Relaxed structures from a DFT study of Sn on Si's site next to Te on Si's site in Si (Fd-3m)

They can include metastable forms, forms that only their symmetry keeps from distorting, and reference structures, such as a clean host or a free molecule. Many lattices were held, and may come from another functional. Learned potentials proposed many of the starting structures, and made any amorphous part.

A supercell with the defect (214 Si, 1 Sn and 1 Te atoms, charge +2), relaxed in r2SCAN:
216
Lattice="16.3327 0 0 0 0 16.3327 0 -16.3327 0" pbc="T T T"
Si 0.682 -15.646 0.682
Si 6.135 -15.647 0.686
Si 11.566 -15.649 0.681
Si 3.408 -12.924 0.683
Si 8.848 -12.927 0.68
Si 14.288 -12.927 0.681
Si 0.682 -10.2 0.688
Si 6.126 -10.207 0.681
Si 11.565 -10.209 0.68
Si 3.406 -7.487 0.683
Si 8.845 -7.488 0.682
Si 14.285 -7.497 0.688
Si 0.68 -4.769 0.683
Si 6.125 -4.767 0.682
Si 11.562 -4.769 0.684
Si 3.408 -2.042 0.682
Si 8.839 -2.044 0.688
Si 14.286 -2.043 0.683
Si 4.771 -14.283 2.037
Si 10.208 -14.286 2.038
Si 15.652 -14.286 2.038
Si 2.048 -11.561 2.038
Si 7.488 -11.566 2.039
Si 12.927 -11.567 2.038
Si 4.767 -8.846 2.041
Si 10.206 -8.847 2.04
Si 15.65 -8.849 2.039
Si 2.044 -6.127 2.039
Si 7.486 -6.126 2.041
Si 12.924 -6.13 2.039
Si 4.767 -3.403 2.039
Si 10.202 -3.406 2.039
Si 15.649 -3.407 2.035
Si 2.047 -0.676 2.034
Si 7.49 -0.676 2.037
Si 12.926 -0.679 2.038
Si 3.408 -15.648 3.39
Si 8.841 -15.647 3.392
Si 14.283 -15.644 3.394
Si 0.677 -12.917 3.39
Si 6.127 -12.925 3.4
Si 11.565 -12.925 3.398
Si 3.406 -10.205 3.401
Si 8.846 -10.207 3.401
Si 14.286 -10.202 3.393
Si 0.685 -7.499 3.389
Si 6.126 -7.487 3.401
Si 11.565 -7.487 3.402
Si 3.409 -4.77 3.397
Si 8.845 -4.767 3.402
Si 14.288 -4.768 3.392
Si 0.681 -2.042 3.383
Si 6.14 -2.046 3.387
Si 11.557 -2.038 3.391
Si 2.057 -14.267 4.738
Si 15.653 -11.55 4.745
Si 15.64 -6.155 4.733
Si 2.04 -3.4 4.741
Si 12.909 -3.415 4.741
Si 4.797 -0.666 4.73
Si 10.19 -0.68 4.745
Si 15.654 -0.681 4.736
Si 7.49 -14.283 4.756
Si 12.925 -14.285 4.756
Si 4.769 -11.562 4.758
Si 10.207 -11.566 4.76
Si 2.044 -8.848 4.76
Si 7.487 -8.846 4.76
Si 12.924 -8.85 4.757
Si 4.766 -6.126 4.761
Si 10.203 -6.128 4.759
Si 7.488 -3.403 4.76
Si 0.654 -15.61 6.078
Si 6.137 -15.648 6.119
Si 11.536 -15.643 6.093
Si 3.406 -12.919 6.121
Si 8.845 -12.924 6.12
Si 14.282 -12.897 6.093
Si 0.681 -10.205 6.119
Si 6.126 -10.205 6.121
Si 11.563 -10.205 6.12
Si 3.409 -7.492 6.118
Si 8.845 -7.487 6.122
Si 14.288 -7.497 6.12
Si 0.703 -4.819 6.069
Si 6.131 -4.77 6.118
Si 11.559 -4.766 6.123
Si 3.461 -2.064 6.066
Si 8.845 -2.042 6.119
Si 14.251 -2.014 6.081
Si 15.498 -3.575 7.318
Si 2.218 -0.521 7.309
Si 15.656 -14.231 7.45
Si 12.871 -0.682 7.449
Si 4.789 -14.267 7.47
Si 10.2 -14.284 7.482
Si 2.046 -11.559 7.481
Si 7.489 -11.561 7.479
Si 12.924 -11.56 7.482
Si 15.649 -8.853 7.481
Si 4.767 -8.848 7.483
Si 10.202 -8.848 7.48
Si 2.04 -6.147 7.487
Si 7.488 -6.127 7.483
Si 12.909 -6.147 7.472
Si 4.787 -3.4 7.487
Si 10.2 -3.406 7.482
Si 7.494 -0.676 7.48
Si 14.15 -15.51 8.698
Si 8.845 -15.646 8.845
Si 0.679 -12.907 8.848
Si 11.534 -12.895 8.84
Si 3.408 -10.205 8.846
Si 8.839 -10.2 8.846
Si 14.285 -10.206 8.846
Si 0.681 -7.505 8.847
Si 6.138 -7.499 8.842
Si 3.458 -4.819 8.824
Si 8.844 -4.769 8.847
Te 0.765 -2.116 8.763
Si 6.144 -2.042 8.846
Si 11.547 -2.04 8.849
Si 3.45 -15.61 8.873
Si 6.137 -12.917 8.85
Si 11.556 -7.497 8.852
Si 14.25 -4.81 8.878
Si 7.49 -14.286 10.208
Si 2.078 -14.231 10.204
Si 12.879 -14.24 10.208
Si 15.649 -11.557 10.211
Si 4.782 -11.55 10.207
Si 10.189 -11.55 10.211
Si 2.046 -8.854 10.211
Si 12.925 -8.851 10.209
Si 7.488 -8.849 10.21
Si 4.795 -6.155 10.22
Si 15.652 -6.154 10.208
Si 10.188 -6.144 10.208
Si 7.493 -3.406 10.211
Si 12.867 -3.441 10.207
Si 4.791 -0.681 10.206
Si 10.196 -0.677 10.211
Si 2.21 -3.575 10.363
Sn 15.456 -0.492 10.404
Si 11.561 -15.654 11.567
Si 6.134 -15.644 11.577
Si 3.434 -12.897 11.578
Si 8.846 -12.927 11.572
Si 14.293 -12.923 11.567
Si 0.681 -10.206 11.575
Si 6.135 -10.202 11.574
Si 11.565 -10.208 11.573
Si 3.407 -7.497 11.572
Si 8.839 -7.497 11.575
Si 14.281 -7.497 11.579
Si 0.649 -4.81 11.611
Si 6.136 -4.768 11.572
Si 11.533 -4.798 11.58
Si 3.447 -2.014 11.609
Si 8.844 -2.043 11.574
Si 0.83 -15.51 11.71
Si 14.145 -2.197 11.715
Si 4.771 -14.285 12.935
Si 10.208 -14.288 12.932
Si 2.046 -11.56 12.935
Si 7.489 -11.567 12.933
Si 12.928 -11.568 12.932
Si 15.651 -8.851 12.935
Si 4.77 -8.85 12.936
Si 10.206 -8.85 12.934
Si 7.489 -6.13 12.936
Si 12.924 -6.133 12.936
Si 10.198 -3.406 12.937
Si 7.489 -0.679 12.934
Si 15.652 -14.24 12.98
Si 2.056 -6.147 12.951
Si 4.786 -3.416 12.951
Si 15.653 -3.441 12.993
Si 2.078 -0.682 12.989
Si 12.879 -0.679 12.981
Si 14.293 -15.654 14.299
Si 3.435 -15.643 14.325
Si 8.846 -15.649 14.294
Si 0.687 -12.895 14.326
Si 6.13 -12.925 14.295
Si 11.568 -12.93 14.292
Si 3.407 -10.205 14.296
Si 8.847 -10.209 14.294
Si 14.287 -10.208 14.295
Si 0.676 -7.498 14.304
Si 6.126 -7.487 14.296
Si 11.563 -7.492 14.297
Si 3.405 -4.766 14.301
Si 8.843 -4.769 14.298
Si 14.28 -4.798 14.327
Si 0.679 -2.04 14.313
Si 6.136 -2.038 14.303
Si 11.534 -2.049 14.326
Si 2.046 -14.284 15.66
Si 7.489 -14.286 15.652
Si 12.928 -14.289 15.652
Si 4.768 -11.566 15.653
Si 10.208 -11.568 15.652
Si 15.649 -11.55 15.671
Si 2.047 -8.848 15.658
Si 7.487 -8.847 15.653
Si 12.926 -8.85 15.654
Si 4.768 -6.128 15.657
Si 10.206 -6.128 15.654
Si 15.652 -6.144 15.672
Si 2.045 -3.406 15.66
Si 7.488 -3.406 15.658
Si 12.923 -3.406 15.662
Si 4.783 -0.68 15.67
Si 10.19 -0.676 15.67
Si 15.649 -0.677 15.664
